Relaxed surfaces of Ba5Se3In4 (I4/mmm)

Miller indices refer to the conventional cell with roughly a = 4.8 Å, c = 36.6 Å. A slab's termination, or an adsorbate's site, needn't be the most stable one. Unless it was free, the lattice is the bulk crystal's, which may come from another functional.

A (001) slab (5 Ba, 4 In and 3 Se atoms), relaxed in r2SCAN with the first 4 atoms held:
12
Lattice="4.8083 0 0 0 4.8083 0 0 0 31.1295" pbc="T T F"
In 0 0 12.541
Ba 2.404 2.404 13.408
Ba 0 0 16.66
Se 2.404 2.404 16.668
Ba 0 0 7.942
In 2.404 2.404 8.79
In 2.404 0 10.667
In 0 2.404 10.667
Se 0 0 19.94
Ba 2.404 2.404 19.963
Ba 0 0 23.171
Se 2.404 2.404 23.215
